Relaxed surfaces of AlTaO4 (C2/m)

Miller indices refer to the conventional cell with roughly a = 12.1 Å, b = 3.8 Å, c = 6.5 Å, beta = 107.7°. A slab's termination, or an adsorbate's site, needn't be the most stable one. Unless it was free, the lattice is the bulk crystal's, which may come from another functional.

A (001) slab (8 Al, 32 O and 8 Ta atoms), relaxed in r2SCAN:
48
Lattice="1.8893 6.0655 0 -7.557 0 0 0 0 25.5367" pbc="T T F"
O -3.786 0.052 6.138
O -0.008 0.052 6.138
O -3.785 3.861 6.261
O -0.006 3.861 6.261
O -5.674 2.305 6.398
O -1.896 2.307 6.396
Al -5.675 4.325 6.522
Al -1.896 4.325 6.522
Ta -3.785 1.809 6.77
Ta -0.006 1.809 6.77
O -5.674 4.397 8.309
O -1.895 4.397 8.309
O -3.784 1.679 8.567
O -0.007 1.679 8.567
Ta -5.674 4.256 10.102
Ta -1.896 4.256 10.102
O -3.785 3.763 10.284
O -0.006 3.763 10.284
Al -3.785 1.813 10.395
Al -0.006 1.813 10.395
O -5.674 2.178 10.639
O -1.896 2.178 10.639
O -1.895 6.056 10.682
O 1.883 6.056 10.682
O -3.785 1.933 12.398
O -0.006 1.933 12.398
O -5.674 4.12 12.354
O -1.896 4.12 12.354
Al -5.674 2.298 12.641
Al -1.896 2.298 12.641
O -5.674 0.348 12.752
O -1.896 0.348 12.752
Ta -5.674 5.92 12.934
Ta -1.896 5.92 12.934
O -5.674 2.431 14.469
O -1.896 2.432 14.469
O -5.674 5.779 14.727
O -1.895 5.779 14.727
Ta -5.674 2.301 16.266
Ta -1.896 2.301 16.266
Al -5.674 5.851 16.514
Al -1.895 5.851 16.514
O -3.785 1.804 16.639
O -0.006 1.804 16.639
O -5.674 0.249 16.776
O -1.896 0.249 16.775
O -5.673 4.058 16.898
O -1.895 4.058 16.898

A (001) slab with H2O added as an adsorbate (8 Al, 2 H, 33 O and 8 Ta atoms), relaxed in r2SCAN with the first 14 atoms held:
51
Lattice="1.8893 6.0655 0 -7.557 0 0 0 0 25.5367" pbc="T T F"
O -3.786 0.052 6.138
O -0.008 0.052 6.138
O -3.785 3.861 6.261
O -0.006 3.861 6.261
O -5.674 2.305 6.398
O -1.896 2.307 6.396
Al -5.675 4.325 6.522
Al -1.896 4.325 6.522
Ta -3.785 1.809 6.77
Ta -0.006 1.809 6.77
O -5.674 4.397 8.309
O -1.895 4.397 8.309
O -3.784 1.679 8.567
O -0.007 1.679 8.567
Ta -5.668 4.258 10.102
Ta -1.895 4.264 10.105
O -3.786 3.743 10.28
O -0.007 3.757 10.284
Al -3.789 1.8 10.395
Al -0.005 1.817 10.392
O -5.681 2.181 10.639
O -1.892 2.178 10.643
O -1.925 6.048 10.682
O 1.887 6.058 10.685
O -5.665 4.133 12.338
O -3.788 1.902 12.368
O -0.006 1.916 12.399
O -1.899 4.13 12.375
Al -5.657 2.297 12.618
Al -1.912 2.288 12.599
O -1.906 0.319 12.746
O -5.679 0.354 12.81
Ta -5.689 5.921 12.934
Ta -1.905 5.912 13.012
O -1.965 2.363 14.388
O -5.543 2.519 14.411
O -5.719 5.748 14.746
O -1.913 5.772 14.819
Ta -5.645 2.404 16.205
Ta -1.906 2.36 16.184
O 0.02 2.518 16.363
O -3.759 1.652 16.546
Al -5.551 5.715 16.507
O -2.393 4.032 16.685
Al -2.304 5.832 16.661
O -5.887 0.443 16.806
O -5.384 4.061 17.005
O -1.332 0.504 17.091
H -2.085 0.078 17.704
O -1.441 5.772 18.259
H -3.521 0.444 18.843

A (001) slab with H2O added as an adsorbate (8 Al, 2 H, 33 O and 8 Ta atoms), relaxed in r2SCAN with the first 14 atoms held:
51
Lattice="1.8893 6.0655 0 -7.557 0 0 0 0 25.5367" pbc="T T F"
O -3.786 0.052 6.138
O -0.008 0.052 6.138
O -3.785 3.861 6.261
O -0.006 3.861 6.261
O -5.674 2.305 6.398
O -1.896 2.307 6.396
Al -5.675 4.325 6.522
Al -1.896 4.325 6.522
Ta -3.785 1.809 6.77
Ta -0.006 1.809 6.77
O -5.674 4.397 8.309
O -1.895 4.397 8.309
O -3.784 1.679 8.567
O -0.007 1.679 8.567
Ta -5.677 4.264 10.105
Ta -1.894 4.258 10.102
O -3.785 3.767 10.286
O -0.007 3.754 10.284
Al -3.783 1.815 10.391
Al -0.009 1.798 10.395
O -5.67 2.173 10.64
O -1.9 2.176 10.636
O -1.886 6.059 10.686
O 1.866 6.05 10.686
O -1.893 4.13 12.335
O -3.783 1.921 12.397
O -0.007 1.909 12.372
O -5.682 4.127 12.368
Al -5.688 2.29 12.601
Al -1.878 2.298 12.617
O -5.683 0.313 12.747
O -1.897 0.343 12.8
Ta -1.904 5.921 12.93
Ta -5.677 5.907 13.007
O -5.724 2.377 14.392
O -1.773 2.513 14.41
O -1.937 5.752 14.741
O -5.692 5.753 14.813
Ta -5.678 2.357 16.189
Ta -1.857 2.407 16.206
O -3.745 2.519 16.399
O 0.034 1.645 16.536
Al -1.766 5.723 16.502
Al 1.484 5.84 16.648
O -6.156 4.026 16.737
O -2.099 0.44 16.786
O -1.586 4.067 16.997
O -5.095 0.518 17.085
H -5.867 0.114 17.719
O -5.19 5.853 18.233
H -5.177 4.989 18.65
